Relaxed structures from a DFT study of these cases:
- an O vacancy with added 2 H near the interface of amorphous Al2O3 on bixbyite In2O3(001)
- an O vacancy near the interface of amorphous Al2O3 on bixbyite In2O3(001)

They can include metastable forms and reference structures, such as a clean host or a free molecule. Learned potentials proposed many of the starting structures, and made any amorphous part.

A periodic cell (Al44H2In48O137, charge +3, net moment 1 μB), relaxed in r2SCAN:
231
Lattice="10.1571 0 0 0 10.1571 0 0 0 26.5713" pbc="T T T"
O 6.526 4.048 0.101
O 1.994 4.561 0.269
O 3.895 9.48 0.327
In 2.695 7.783 0.916
In 0.097 4.983 1.04
In 0.228 9.843 1.032
In 7.896 2.708 1.083
In 7.611 7.767 1.105
In 5.308 0.583 1.212
In 2.717 2.802 1.193
In 5.354 5.44 1.217
O 9.327 1.25 2.072
O 1.193 6.453 2.127
O 6.32 9.108 2.106
O 4.21 4.048 2.199
O 4.011 6.803 2.307
O 1.723 9.176 2.391
O 3.669 1.348 2.511
O 8.755 4.151 2.458
O 6.796 6.355 2.5
O 9.075 8.666 2.451
O 6.518 1.752 2.598
O 1.388 3.636 2.655
In 7.832 0.132 3.273
In 2.652 5.262 3.255
In 9.977 2.694 3.626
In 0.478 7.781 3.614
In 5.516 7.775 3.611
In 4.916 2.684 3.703
In 2.655 0.174 3.936
In 7.794 5.242 4.011
O 4.004 8.74 4.724
O 8.737 1.281 4.841
O 1.336 1.722 4.802
O 6.428 3.703 4.772
O 9.108 6.831 4.823
O 6.79 9.215 4.829
O 3.635 4.156 4.865
O 1.73 6.366 4.864
O 4.082 1.356 5.246
O 9.196 4.052 5.246
O 6.32 6.461 5.218
O 1.242 9.129 5.192
In 7.753 2.698 6.138
In 5.184 4.918 6.143
In 5.209 9.976 6.131
In 0.144 0.527 6.162
In 2.668 2.725 6.157
In 0.161 5.607 6.172
In 2.673 7.798 6.152
In 7.738 7.802 6.158
O 6.307 1.369 7.132
O 1.26 4.091 7.178
O 4.096 6.452 7.168
O 9.165 9.167 7.152
O 6.74 4.109 7.472
O 3.629 9.217 7.524
O 1.681 1.314 7.564
O 9.074 1.769 7.633
O 3.985 3.678 7.632
O 8.75 6.404 7.639
O 1.353 6.867 7.648
O 6.406 8.761 7.593
In 7.708 0.2 8.32
In 2.686 5.262 8.377
In 5.518 2.695 8.675
In 0.463 2.773 8.676
In 4.873 7.798 8.673
In 9.976 7.877 8.651
In 2.663 0.193 9.041
In 7.657 5.216 8.95
O 9.077 3.812 9.83
O 6.471 6.824 9.812
O 6.773 1.307 9.902
O 3.971 1.748 9.886
O 3.672 6.381 9.935
O 8.64 9.21 9.906
O 1.707 4.167 9.962
O 1.288 8.82 9.996
O 6.306 4.075 10.232
O 1.186 1.452 10.323
O 4.091 9.153 10.278
O 9.44 6.666 10.564
H 10.045 7.158 11.148
In 10.109 10.155 11.109
In 5.159 0.566 11.238
In 7.72 2.76 11.205
In 2.738 7.788 11.229
In 2.67 2.724 11.292
In 0.165 4.795 11.313
In 5.251 5.606 11.251
In 7.606 7.887 11.266
O 4.118 4.061 12.181
O 6.288 9.227 12.236
O 9.019 1.307 12.394
O 1.27 6.469 12.369
O 9.448 8.632 12.543
O 6.285 1.939 12.552
O 8.709 4.106 12.603
O 6.785 6.422 12.591
O 1.344 3.664 12.75
O 4.026 6.891 12.684
O 3.539 1.305 12.8
H 9.448 9.201 13.331
In 2.759 5.276 13.391
In 7.353 0.367 13.548
In 4.856 2.773 13.859
In 9.939 2.752 13.898
In 5.472 7.74 13.979
In 7.794 5.292 14.127
In 0.523 7.377 14.135
In 2.53 0.223 14.312
O 3.761 4.251 14.839
O 7.007 8.941 14.831
O 0.77 9.315 14.798
O 8.835 6.949 14.865
O 4.117 9.097 14.945
O 5.831 1.211 15.128
O 1.043 1.609 15.121
O 6.658 3.591 15.084
O 8.623 1.216 15.191
O 9.298 4.185 15.295
O 6.048 6.128 15.272
O 2.09 6.47 15.268
Al 7.211 2.069 15.828
Al 8.011 8.093 15.947
Al 10.067 0.291 16.004
Al 4.766 0.141 16.08
O 3.343 1.21 16.194
Al 6.079 4.753 16.334
O 1.572 3.904 16.422
Al 3.149 4.72 16.413
Al 1.89 2.112 16.747
Al 10.122 4.68 16.751
O 9.226 9.051 16.831
Al 1.755 6.981 16.951
O 4.695 3.979 17.141
O 0.104 6.4 17.207
O 7.532 4.838 17.414
O 7.123 7.59 17.354
O 0.636 1.05 17.51
O 5.6 9.87 17.535
O 7.251 2.059 17.558
O 2.961 5.943 17.702
O 1.504 8.429 17.928
O 9.763 3.85 18.336
Al 9.869 8.183 18.346
O 2.467 2.791 18.439
Al 7.65 6.302 18.416
Al 8.007 3.388 18.498
Al 4.201 3.152 18.629
Al 5.88 8.261 18.567
Al 6.495 0.787 18.72
O 4.156 7.963 18.907
Al 0.777 0.718 19.274
Al 2.626 8.7 19.315
O 4.994 1.732 19.359
Al 1.119 3.588 19.388
O 6.222 6.553 19.354
O 8.945 6.978 19.439
Al 3.444 6.195 19.484
O 6.833 9.388 19.58
O 9.76 9.549 19.565
O 2.471 0.247 19.712
O 6.909 3.895 19.731
O 4.314 4.522 19.703
O 7.729 1.459 19.974
O 0.346 2.186 20.19
O 1.893 4.887 20.251
O 2.134 7.313 20.259
Al 5.992 5.316 20.619
Al 8.254 9.841 20.653
Al 3.977 0.981 20.786
Al 6.554 2.559 20.951
O 4.354 6.297 21.193
Al 8.62 6.802 21.266
O 3.149 2.455 21.509
Al 3.767 4.193 21.472
Al 9.357 2.277 21.622
Al 1.695 6.163 21.637
O 5.596 1.216 21.725
O 7.366 5.684 21.714
O 3.764 9.504 21.75
O 5.512 3.944 21.82
O 7.93 8.384 21.782
O 9.207 0.537 21.991
O 10.093 6.123 22
O 7.834 2.954 22.099
Al 4.035 7.734 22.205
O 0.22 3.415 22.522
O 2.569 4.675 22.694
Al 1.889 2.862 22.843
O 2.436 7.357 22.834
O 1.514 0.985 22.927
Al 6.988 4.226 23.106
Al 2.955 0.006 23.188
Al 6.985 8.3 23.34
Al 0.035 0.072 23.391
Al 9.99 4.973 23.413
Al 5.766 1.182 23.482
O 5.26 7.754 23.485
O 0.142 8.569 23.93
O 6.941 10.025 23.967
O 4.133 0.934 24.097
O 6.21 2.73 24.154
O 8.47 4.667 24.173
O 6.16 5.402 24.151
O 7.99 7.371 24.419
Al 1.786 7.71 24.519
O 1.721 3.159 24.615
O 0.899 5.886 24.55
O 2.523 9.358 24.636
O 9.524 1.068 24.756
Al 4.873 6.374 24.878
Al 2.379 4.896 25.156
O 4.16 4.603 25.324
Al 7.52 5.796 25.26
Al 7.961 0.366 25.361
O 3.171 6.82 25.42
Al 9.482 7.778 25.379
Al 0.502 2.26 25.556
Al 5.311 3.276 25.566
Al 3.253 0.481 25.732
O 6.058 6.754 26.274
O 0.909 8.082 26.306
O 8.644 9.159 26.289
O 4.251 2.017 26.411
O 1.619 1.175 26.512
O 6.97 1.185 26.497
O 9.628 3.234 26.544
O 8.822 6.35 26.532

A periodic cell (Al44H2In48O137, charge +3, net moment 1 μB), relaxed in r2SCAN:
231
Lattice="10.1571 0 0 0 10.1571 0 0 0 26.5713" pbc="T T T"
O 6.527 4.052 0.097
O 1.997 4.559 0.273
O 3.898 9.481 0.327
In 2.697 7.785 0.92
In 0.101 4.984 1.048
In 0.233 9.845 1.036
In 7.9 2.71 1.083
In 7.617 7.769 1.109
In 5.313 0.586 1.213
In 2.722 2.802 1.2
In 5.362 5.444 1.225
O 9.333 1.253 2.071
O 1.201 6.455 2.13
O 6.326 9.111 2.107
O 4.217 4.051 2.203
O 4.017 6.807 2.31
O 1.73 9.18 2.393
O 3.677 1.35 2.515
O 8.759 4.152 2.459
O 6.803 6.358 2.503
O 9.083 8.669 2.454
O 6.523 1.756 2.597
O 1.393 3.641 2.659
In 7.838 0.136 3.277
In 2.66 5.265 3.264
In 9.984 2.696 3.63
In 0.488 7.783 3.62
In 5.523 7.779 3.617
In 4.925 2.687 3.709
In 2.666 0.175 3.942
In 7.802 5.244 4.016
O 4.014 8.743 4.732
O 8.745 1.287 4.841
O 1.348 1.726 4.806
O 6.439 3.703 4.78
O 9.118 6.83 4.821
O 6.796 9.218 4.83
O 3.647 4.158 4.872
O 1.741 6.37 4.869
O 9.207 4.054 5.247
O 6.327 6.462 5.218
O 1.256 9.132 5.195
O 4.095 1.359 5.251
In 7.766 2.703 6.149
In 5.221 9.98 6.144
In 0.157 0.533 6.163
In 2.681 2.726 6.166
In 5.198 4.919 6.154
In 0.171 5.606 6.178
In 2.686 7.802 6.162
In 7.747 7.803 6.157
O 6.32 1.375 7.145
O 9.173 9.17 7.132
O 1.27 4.088 7.186
O 4.112 6.457 7.175
O 6.755 4.115 7.487
O 3.643 9.222 7.538
O 1.701 1.31 7.57
O 9.093 1.77 7.629
O 4.002 3.678 7.64
O 8.756 6.405 7.628
O 1.364 6.866 7.647
O 6.42 8.766 7.596
In 7.727 0.207 8.328
In 2.701 5.264 8.377
In 9.984 7.891 8.634
In 5.538 2.702 8.695
In 0.482 2.754 8.69
In 4.894 7.806 8.686
In 7.675 5.226 8.965
In 2.685 0.206 9.065
O 9.092 3.801 9.829
O 6.491 6.834 9.827
O 6.797 1.314 9.919
O 4.003 1.761 9.916
O 3.692 6.383 9.935
O 8.676 9.227 9.883
O 1.73 4.155 9.959
O 1.311 8.805 9.988
O 1.215 1.43 10.342
O 6.323 4.082 10.256
O 4.107 9.17 10.294
O 9.442 6.648 10.501
H 10.05 7.151 11.075
In 7.741 2.768 11.231
In 2.753 7.795 11.218
In 10.143 10.105 11.161
In 5.198 0.575 11.274
In 2.689 2.745 11.308
In 0.184 4.797 11.289
In 5.258 5.621 11.266
In 7.656 7.887 11.279
O 4.128 4.096 12.223
O 6.276 9.194 12.241
O 1.257 6.492 12.277
O 9.131 1.393 12.39
O 6.385 1.872 12.613
O 8.725 4.162 12.599
O 6.773 6.427 12.606
O 9.255 8.746 12.594
O 4.01 6.916 12.693
O 3.575 1.354 12.802
O 1.368 3.712 12.767
In 7.599 0.204 13.441
In 2.731 5.347 13.454
In 4.903 2.803 13.841
In 9.958 2.811 13.898
In 0.294 7.422 13.914
H 0.142 9.759 13.915
In 5.467 7.772 13.975
In 7.757 5.291 14.132
In 2.578 0.286 14.31
O 0.607 9.404 14.701
O 3.749 4.277 14.876
O 8.765 6.942 14.916
O 6.948 9.001 14.883
O 4.065 9.085 14.972
O 1.004 1.602 15.15
O 6.654 3.6 15.082
O 1.881 6.647 15.102
O 8.585 1.21 15.19
O 5.715 1.259 15.175
O 9.286 4.203 15.297
O 6.009 6.138 15.283
Al 7.143 2.033 15.797
Al 7.968 8.121 15.963
Al 4.738 0.13 16.105
Al 9.96 0.38 16.096
O 3.272 1.155 16.247
Al 6.068 4.759 16.334
O 1.548 3.903 16.413
Al 3.178 4.594 16.491
Al 1.853 2.104 16.767
Al 10.1 4.698 16.755
Al 1.728 6.989 16.836
O 9.22 9.059 16.836
O 4.73 3.921 17.168
O 0.098 6.407 17.238
O 7.523 4.84 17.412
O 7.112 7.594 17.371
O 7.255 2.034 17.539
O 0.583 1.089 17.558
O 2.951 5.955 17.603
O 5.58 9.857 17.554
O 1.512 8.437 17.848
O 9.748 3.845 18.331
Al 9.889 8.139 18.334
O 2.473 2.819 18.422
Al 7.644 6.3 18.419
Al 7.989 3.378 18.477
Al 5.867 8.25 18.576
Al 6.499 0.772 18.717
Al 4.216 3.123 18.66
O 4.141 7.933 18.888
Al 0.761 0.705 19.312
Al 2.615 8.697 19.255
O 4.995 1.706 19.373
Al 1.102 3.592 19.378
Al 3.393 6.185 19.449
O 6.217 6.547 19.36
O 8.939 6.964 19.443
O 6.827 9.376 19.587
O 9.766 9.516 19.564
O 2.465 0.238 19.695
O 6.886 3.873 19.716
O 4.297 4.525 19.691
O 7.731 1.445 19.971
O 0.35 2.191 20.199
O 1.876 4.916 20.199
O 2.094 7.329 20.215
Al 5.981 5.308 20.61
Al 8.253 9.823 20.652
Al 3.977 0.968 20.797
Al 6.551 2.547 20.948
O 4.319 6.292 21.179
Al 8.611 6.792 21.264
O 3.147 2.458 21.493
Al 3.765 4.204 21.468
Al 9.351 2.274 21.625
Al 1.683 6.178 21.613
O 5.595 1.212 21.734
O 7.357 5.671 21.706
O 5.504 3.942 21.812
O 7.927 8.375 21.786
O 3.762 9.505 21.751
O 9.213 0.53 21.983
O 10.088 6.119 21.996
O 7.828 2.95 22.094
Al 4.029 7.732 22.198
O 0.212 3.411 22.521
O 2.542 4.679 22.657
Al 1.884 2.864 22.833
O 2.424 7.366 22.816
O 1.517 0.985 22.922
Al 6.989 4.228 23.101
Al 2.955 0.003 23.191
Al 6.982 8.299 23.343
Al 0.037 0.071 23.39
Al 9.995 4.973 23.412
Al 5.767 1.181 23.489
O 5.257 7.75 23.476
O 0.141 8.568 23.931
O 6.942 10.024 23.97
O 4.133 0.933 24.1
O 6.162 5.404 24.147
O 6.21 2.733 24.152
O 8.471 4.67 24.168
O 7.989 7.371 24.423
O 0.901 5.888 24.549
Al 1.784 7.708 24.514
O 1.72 3.166 24.606
O 2.522 9.356 24.638
O 9.527 1.071 24.752
Al 4.872 6.37 24.876
Al 2.376 4.9 25.164
O 4.156 4.6 25.305
Al 7.52 5.794 25.262
Al 7.965 0.367 25.362
O 3.169 6.817 25.412
Al 9.482 7.778 25.382
Al 0.505 2.265 25.554
Al 5.311 3.279 25.565
Al 3.254 0.483 25.735
O 6.055 6.752 26.273
O 0.911 8.082 26.307
O 8.648 9.161 26.291
O 4.254 2.019 26.412
O 1.622 1.179 26.509
O 6.973 1.19 26.495
O 9.631 3.239 26.541
O 8.823 6.35 26.533

A periodic cell (Al44H2In48O137, charge +2), relaxed in r2SCAN:
231
Lattice="10.1571 0 0 0 10.1571 0 0 0 26.5713" pbc="T T T"
O 6.511 4.039 0.12
O 2.017 4.519 0.294
O 3.921 9.494 0.335
In 2.73 7.794 0.946
In 7.919 2.714 1.105
In 0.128 4.974 1.09
In 7.646 7.779 1.135
In 0.258 9.859 1.051
In 5.336 0.59 1.232
In 2.744 2.781 1.243
In 5.405 5.447 1.275
O 9.36 1.262 2.085
O 1.248 6.454 2.134
O 6.349 9.114 2.125
O 4.241 4.046 2.223
O 4.052 6.809 2.336
O 1.761 9.188 2.401
O 3.708 1.344 2.539
O 8.778 4.149 2.474
O 6.846 6.363 2.525
O 9.118 8.681 2.457
O 6.547 1.757 2.616
O 1.412 3.644 2.686
In 7.867 0.14 3.303
In 2.699 5.26 3.302
In 0.522 7.78 3.631
In 4.96 2.688 3.746
In 10.013 2.685 3.67
In 5.561 7.779 3.656
In 2.701 0.166 3.976
In 7.834 5.239 4.048
O 1.384 1.71 4.828
O 6.481 3.694 4.812
O 9.152 6.826 4.792
O 4.044 8.739 4.756
O 6.836 9.209 4.843
O 8.78 1.278 4.862
O 3.694 4.151 4.897
O 1.77 6.368 4.881
O 6.362 6.455 5.231
O 1.288 9.119 5.203
O 4.133 1.348 5.268
O 9.246 4.044 5.254
In 0.189 0.503 6.202
In 2.721 2.714 6.196
In 7.813 2.707 6.201
In 5.258 4.91 6.209
In 0.198 5.603 6.196
In 2.709 7.791 6.197
In 7.801 7.793 6.179
In 5.263 9.976 6.176
O 6.366 1.372 7.161
O 1.302 4.065 7.185
O 4.136 6.446 7.176
O 9.232 9.127 7.184
O 6.828 4.13 7.54
O 8.777 6.374 7.543
O 1.749 1.294 7.587
O 9.144 1.734 7.631
O 6.452 8.76 7.596
O 3.678 9.21 7.553
O 4.053 3.663 7.66
O 1.387 6.846 7.671
In 7.775 0.176 8.352
In 2.722 5.238 8.389
In 0.525 2.728 8.718
In 5.6 2.704 8.737
In 4.925 7.791 8.7
In 9.981 7.785 8.744
In 2.722 0.183 9.089
In 7.797 5.257 9.051
O 9.145 3.675 9.845
O 6.466 6.845 9.827
O 6.829 1.275 9.921
O 4.05 1.73 9.93
O 3.698 6.359 9.921
O 8.711 9.208 9.918
O 1.746 4.141 9.967
O 1.34 8.793 9.991
O 6.393 4.069 10.272
O 9.226 6.449 10.329
O 4.123 9.145 10.321
O 1.265 1.376 10.357
In 7.795 2.727 11.236
In 5.292 5.607 11.23
In 2.751 7.761 11.195
In 0.026 10.074 11.184
In 5.25 0.523 11.294
In 2.7 2.699 11.307
In 0.156 4.888 11.265
In 7.787 7.776 11.292
O 4.168 4.044 12.147
O 1.312 6.489 12.253
O 6.36 9.138 12.256
O 9.19 1.387 12.396
O 6.433 1.826 12.592
O 8.761 4.111 12.605
O 6.796 6.369 12.586
O 9.29 8.803 12.636
O 1.372 3.692 12.725
O 4.04 6.906 12.655
O 3.576 1.284 12.83
H 1.901 9.159 12.825
In 2.774 5.284 13.323
In 7.711 0.148 13.43
In 4.9 2.733 13.795
In 0.498 7.64 13.813
In 10.027 2.765 13.889
In 5.531 7.729 13.923
In 7.74 5.192 14.108
In 2.566 0.063 14.305
O 8.952 6.811 14.598
H 8.319 7.574 14.645
O 3.744 4.206 14.791
O 7.204 8.764 14.818
O 4.205 9.06 15.002
O 5.793 1.214 15.071
O 1.022 1.378 15.076
O 6.595 3.572 15.086
O 2.012 6.317 15.146
O 5.978 6.103 15.201
O 8.593 1.042 15.273
O 9.209 4.067 15.327
O 1.04 8.88 15.467
Al 7.193 2.029 15.773
Al 4.774 0.192 16.07
Al 10.086 0.164 16.113
Al 2.962 4.886 16.219
O 3.329 1.158 16.286
Al 5.911 4.753 16.27
O 1.501 3.853 16.373
Al 7.387 8.946 16.521
Al 1.563 7.301 16.635
Al 1.868 2.073 16.742
Al 10.087 4.743 16.682
O 9.038 9.147 17.048
O 0.017 6.478 17.129
O 4.517 4.103 17.162
O 6.106 10.027 17.211
O 7.345 4.914 17.389
O 0.624 1.022 17.547
O 7.207 2.157 17.527
O 2.776 6.132 17.519
O 6.874 7.614 17.47
O 1.383 8.393 18.1
O 9.631 3.866 18.231
O 2.354 2.779 18.443
Al 7.886 3.513 18.41
Al 7.492 6.312 18.43
Al 9.783 8.106 18.389
Al 4.082 3.17 18.607
O 4.192 8.607 18.6
Al 6.521 0.876 18.705
Al 5.81 8.203 18.817
Al 2.831 5.804 19.239
Al 0.718 0.637 19.309
O 4.927 1.716 19.274
Al 0.913 3.519 19.274
Al 2.659 8.707 19.305
O 8.83 6.929 19.447
O 6.128 6.587 19.517
O 6.752 9.46 19.605
O 9.682 9.488 19.65
O 6.838 3.941 19.735
O 2.38 0.22 19.84
O 4.012 4.527 19.754
O 7.709 1.475 19.989
O 1.43 5.011 19.982
O 0.258 2.144 20.164
O 2.486 7.22 20.285
Al 8.197 9.848 20.691
Al 3.961 0.963 20.775
Al 6.008 5.367 20.786
Al 6.564 2.573 20.959
Al 8.608 6.804 21.292
Al 9.328 2.252 21.614
O 3.193 2.465 21.557
Al 3.862 4.246 21.585
O 4.533 6.116 21.585
O 5.6 1.209 21.701
Al 1.683 6.196 21.651
O 5.561 3.877 21.837
O 7.44 5.633 21.788
O 7.858 8.37 21.792
O 3.812 9.465 21.773
O 9.177 0.523 22.024
O 10.1 6.188 22.032
O 7.831 2.928 22.125
Al 4.06 7.672 22.253
O 0.184 3.4 22.496
O 2.416 4.693 22.469
Al 1.858 2.848 22.78
O 2.422 7.379 22.846
O 1.522 0.97 22.916
Al 7.042 4.194 23.162
Al 2.977 10.148 23.185
Al 0.042 0.078 23.404
Al 10.024 4.968 23.413
Al 6.973 8.315 23.392
Al 5.774 1.186 23.466
O 5.256 7.792 23.587
O 0.151 8.579 23.951
O 6.957 10.046 23.982
O 4.149 0.936 24.098
O 6.234 2.719 24.175
O 8.518 4.662 24.211
O 6.205 5.392 24.181
O 8.006 7.383 24.444
Al 1.802 7.719 24.55
O 1.713 3.201 24.558
O 0.936 5.883 24.554
O 2.539 9.365 24.649
O 9.545 1.088 24.766
Al 4.898 6.372 24.888
O 4.142 4.584 25.198
Al 2.376 4.907 25.209
Al 7.554 5.806 25.285
Al 7.98 0.389 25.374
Al 9.496 7.8 25.404
O 3.187 6.812 25.46
Al 0.529 2.29 25.553
Al 5.307 3.285 25.564
Al 3.279 0.492 25.734
O 6.076 6.738 26.299
O 0.931 8.089 26.319
O 8.663 9.179 26.302
O 4.265 2.028 26.419
O 1.645 1.199 26.505
O 6.994 1.195 26.52
O 9.651 3.248 26.556
O 8.851 6.362 26.553

A periodic cell (Al44H2In48O137), relaxed in r2SCAN:
231
Lattice="10.1571 0 0 0 10.1571 0 0 0 26.5713" pbc="T T T"
O 6.582 4.03 0.098
O 1.966 4.522 0.186
O 3.88 9.407 0.312
In 2.653 7.724 0.931
In 0.106 4.933 1.038
In 7.887 2.671 1.135
In 7.606 7.715 1.138
In 0.211 9.802 1.071
In 5.27 0.528 1.248
In 2.718 2.799 1.181
In 5.323 5.396 1.194
O 9.311 1.217 2.08
O 1.193 6.418 2.114
O 6.31 9.069 2.111
O 4.209 4.001 2.2
O 3.998 6.76 2.287
O 9.072 8.633 2.444
O 1.721 9.132 2.39
O 3.646 1.319 2.509
O 8.759 4.129 2.46
O 6.77 6.302 2.487
O 6.497 1.713 2.604
O 1.375 3.619 2.627
In 7.822 0.101 3.314
In 2.653 5.228 3.292
In 0.476 7.739 3.635
In 5.501 7.733 3.64
In 4.909 2.657 3.739
In 9.983 2.671 3.661
In 2.648 0.145 3.963
In 7.785 5.213 4.028
O 3.99 8.713 4.729
O 8.739 1.257 4.849
O 1.341 1.697 4.813
O 6.434 3.671 4.791
O 9.094 6.803 4.779
O 6.777 9.179 4.832
O 3.646 4.129 4.876
O 1.722 6.342 4.864
O 9.205 4.022 5.233
O 6.31 6.432 5.207
O 1.231 9.103 5.187
O 4.079 1.326 5.251
In 0.141 0.488 6.204
In 2.672 2.701 6.199
In 7.766 2.69 6.19
In 5.206 4.899 6.2
In 0.147 5.582 6.197
In 2.657 7.777 6.188
In 7.745 7.774 6.182
In 5.21 9.959 6.174
O 6.313 1.36 7.152
O 1.258 4.056 7.188
O 4.086 6.438 7.175
O 9.178 9.117 7.194
O 6.784 4.121 7.522
O 8.732 6.363 7.532
O 3.614 9.208 7.541
O 1.692 1.285 7.582
O 9.092 1.732 7.627
O 4.002 3.665 7.646
O 6.397 8.748 7.601
O 1.341 6.839 7.657
In 7.726 0.171 8.355
In 2.675 5.244 8.405
In 0.477 2.723 8.724
In 5.551 2.708 8.722
In 4.846 7.792 8.703
In 9.945 7.776 8.745
In 7.759 5.242 9.036
In 2.651 0.173 9.092
O 6.392 6.822 9.807
O 6.788 1.29 9.921
O 3.988 1.745 9.912
O 9.116 3.687 9.864
O 1.702 4.152 9.983
O 3.622 6.382 9.964
O 1.262 8.785 10.028
O 8.658 9.211 9.954
O 6.351 4.074 10.271
O 9.176 6.448 10.326
O 4.067 9.149 10.317
O 1.212 1.385 10.381
In 5.191 0.546 11.244
In 7.773 2.746 11.219
In 5.247 5.608 11.237
In 7.678 7.774 11.216
In 10.123 10.073 11.207
In 2.663 2.716 11.309
In 0.139 4.919 11.284
In 2.694 7.802 11.274
O 4.134 4.061 12.176
O 6.342 9.206 12.233
O 9.094 1.293 12.448
O 1.285 6.481 12.398
O 6.33 1.949 12.559
O 6.792 6.394 12.621
O 8.757 4.105 12.66
O 4.032 6.909 12.701
O 9.297 8.475 12.686
H 1.997 9.226 12.668
O 1.363 3.699 12.764
O 3.593 1.35 12.858
In 2.778 5.271 13.358
H 8.656 8.565 13.422
In 7.418 0.399 13.522
In 4.887 2.799 13.835
In 10.003 2.768 13.917
In 5.526 7.771 13.915
In 7.844 5.298 14.144
In 0.55 7.454 14.094
In 2.531 0.126 14.226
O 7.186 8.884 14.724
O 3.853 4.336 14.843
O 8.946 6.871 15.016
O 4.197 9.143 14.968
O 5.919 1.231 15.13
O 1.103 1.56 15.124
O 6.678 3.614 15.102
O 0.951 9.177 15.147
O 8.681 1.192 15.244
O 6.1 6.196 15.302
O 2.11 6.405 15.334
O 9.304 4.112 15.421
Al 7.294 2.104 15.83
Al 8.039 8.063 15.967
Al 4.779 0.247 16.053
Al 10.109 0.261 16.05
O 3.401 1.299 16.289
Al 6.034 4.774 16.292
Al 3.141 4.881 16.351
O 1.627 3.943 16.476
Al 1.911 2.138 16.754
Al 0.024 4.731 16.799
O 9.177 9.058 16.908
Al 1.798 7.096 16.95
O 4.666 4.055 17.172
O 0.188 6.443 17.343
O 7.488 4.891 17.417
O 7.055 7.644 17.355
O 0.63 1.093 17.54
O 5.66 9.991 17.493
O 7.304 2.12 17.578
O 3.094 6.11 17.689
O 1.482 8.521 17.953
Al 9.85 8.151 18.35
O 9.78 3.933 18.415
Al 7.476 6.331 18.417
O 2.424 2.817 18.528
Al 8.015 3.491 18.477
Al 5.87 8.443 18.458
Al 4.153 3.204 18.631
Al 6.522 0.87 18.716
O 4.189 8.201 18.905
O 5.941 6.481 19.231
Al 0.741 0.724 19.285
Al 2.595 8.75 19.312
O 4.993 1.788 19.381
Al 3.86 6.4 19.372
O 8.78 6.995 19.435
Al 1.103 3.58 19.5
O 6.828 9.424 19.56
O 9.752 9.52 19.614
O 6.892 3.91 19.731
O 4.23 4.556 19.748
O 2.432 0.272 19.761
O 7.706 1.455 20.019
O 2.21 7.239 20.112
O 0.286 2.167 20.226
O 1.832 4.718 20.622
Al 5.926 5.272 20.637
Al 8.223 9.864 20.665
Al 3.953 0.988 20.788
Al 6.518 2.558 20.948
O 4.416 6.37 21.205
Al 8.526 6.834 21.256
O 3.106 2.409 21.527
Al 3.648 4.181 21.514
Al 1.581 6.295 21.47
O 5.574 1.198 21.738
Al 9.344 2.278 21.674
O 7.29 5.714 21.677
O 5.46 3.918 21.811
O 7.858 8.409 21.791
O 3.737 9.481 21.753
O 10.02 6.164 21.945
O 9.159 0.537 22.03
O 7.81 2.975 22.095
Al 4.019 7.729 22.246
O 0.237 3.401 22.578
O 2.371 7.308 22.745
O 1.473 0.933 22.927
Al 1.912 2.8 22.934
Al 6.925 4.196 23.119
O 2.809 4.468 23.053
Al 2.922 10.139 23.182
Al 10.155 0.039 23.409
Al 9.952 4.979 23.377
Al 6.941 8.3 23.367
Al 5.724 1.165 23.495
O 5.226 7.766 23.53
O 0.11 8.528 23.914
O 6.904 10.018 23.991
O 4.091 0.906 24.1
O 8.428 4.671 24.134
O 6.119 5.395 24.133
O 6.171 2.716 24.159
O 7.963 7.351 24.407
O 0.891 5.834 24.482
Al 1.75 7.631 24.492
O 2.514 9.283 24.604
O 1.714 3.001 24.692
O 9.488 1.022 24.774
Al 4.86 6.343 24.913
Al 2.434 4.79 25.039
Al 7.49 5.771 25.267
O 3.152 6.749 25.321
Al 7.925 0.34 25.393
Al 9.451 7.753 25.386
O 4.225 4.58 25.529
Al 0.47 2.182 25.612
Al 5.341 3.209 25.639
Al 3.22 0.416 25.741
O 6.06 6.735 26.269
O 0.897 8.019 26.27
O 8.618 9.127 26.295
O 4.237 1.949 26.417
O 1.589 1.077 26.537
O 6.921 1.184 26.495
O 9.591 3.185 26.548
O 8.81 6.321 26.511
